Relaxed point defects in SrV2P2O9 (Pnma)

Each is one defect in a periodic cell, named by the atoms that it adds and removes. Nearby atoms may have rearranged, and its site needn't be the most stable one. Unless it was free, the lattice is the bulk crystal's, which may come from another functional.

One V vacancy (O72P16Sr8V15, net moment 27 μB), relaxed in r2SCAN+U:
111
Lattice="0 6.5687 -7.5382 0 0 -15.0764 -14.227 13.1374 -15.0764" pbc="T T T"
O -12.44 16.825 -33.044
P -13.339 18.057 -32.845
O -10.682 14.775 -31.844
O -13.986 18.028 -31.42
O -13.328 15.102 -31.29
O -12.406 16.889 -29.419
Sr -11.253 14.749 -29.251
O -12.336 12.693 -29.187
O -8.942 13.536 -29.092
O -14.21 15.035 -28.843
O -7.87 11.493 -27.348
O -10.927 14.794 -26.67
V -7.126 13.146 -26.402
O -14.041 14.709 -26.398
O -8.948 9.422 -25.714
O -8.929 13.556 -25.665
P -9.835 14.799 -25.589
Sr -10.204 11.489 -25.457
O -12.409 12.705 -25.353
O -12.459 16.846 -25.375
V -12.573 14.769 -25.231
P -13.44 18.028 -25.206
O -7.059 11.495 -25.089
O -3.647 8.451 -24.762
O -10.666 14.797 -24.29
V -5.466 8.235 -23.764
P -6.314 11.511 -23.724
O -5.419 10.276 -23.633
O -13.413 14.718 -23.578
P -2.727 8.238 -23.515
O -10.433 11.602 -22.849
O -6.967 8.174 -22.602
O -7.358 11.546 -22.634
V -14.2 16.374 -22.631
O -3.828 8.247 -22.4
O -12.408 16.781 -21.91
P -11.519 11.555 -21.752
O -12.435 12.795 -21.786
Sr -11.042 14.807 -21.727
O -8.939 9.433 -21.589
P -8.031 8.2 -21.517
O -8.855 13.558 -21.517
V -8.793 11.5 -21.413
O -10.667 11.528 -20.464
O -1.684 6.98 -20.09
O -7.281 8.218 -20.15
V -1.625 4.942 -20.048
Sr -3.934 8.204 -19.853
O -7.87 11.488 -19.787
P -4.381 4.96 -19.625
O -5.304 6.192 -19.584
O -5.293 10.231 -19.575
O -10.944 14.687 -19.139
O -13.973 14.709 -18.936
O -0.254 4.997 -18.755
V -7.113 9.853 -18.845
O -3.283 5.019 -18.552
O -8.934 9.475 -18.116
O -8.923 13.514 -18.106
P -9.846 14.746 -18.065
O -6.357 8.218 -17.904
Sr -10.293 11.502 -17.838
O -12.543 12.726 -17.601
V -12.602 14.765 -17.642
O -6.946 11.488 -17.541
O -3.56 8.178 -17.227
V -5.434 8.206 -16.277
O -5.372 6.148 -16.174
P -6.196 11.506 -16.174
O -5.288 10.273 -16.102
Sr -3.185 4.9 -15.963
O -1.792 6.911 -15.905
P -2.708 8.152 -15.939
O -1.819 2.925 -15.781
O -10.399 11.459 -15.291
V -0.026 3.332 -15.059
O -6.869 8.16 -15.056
O -7.26 11.532 -15.089
O -3.794 8.104 -14.842
P -11.5 11.468 -14.175
O -0.814 4.988 -14.113
O -8.808 9.43 -14.057
P -7.913 8.195 -13.967
V -8.761 11.471 -13.926
O -3.561 4.909 -13.401
O -10.58 11.255 -12.929
O -7.167 8.211 -12.602
P -0.787 1.678 -12.485
V -1.654 4.937 -12.46
O -1.768 2.86 -12.316
O -1.818 7.001 -12.338
Sr -4.023 8.217 -12.233
P -4.392 4.907 -12.102
O -5.298 6.15 -12.026
O -5.279 10.284 -11.976
O -0.186 4.997 -11.292
V -7.101 6.56 -11.289
V -7.113 9.853 -11.307
O -3.3 4.912 -11.021
O -6.357 8.213 -10.343
O -0.017 4.671 -8.847
O -5.285 6.17 -8.599
O -1.891 7.013 -8.504
Sr -2.974 4.957 -8.439
O -1.821 2.817 -8.272
V 0 0 -7.538
O -0.899 4.604 -6.401
O -0.241 1.678 -6.271
O -3.545 4.931 -5.847
P -0.888 1.649 -4.846
O -1.787 2.881 -4.647
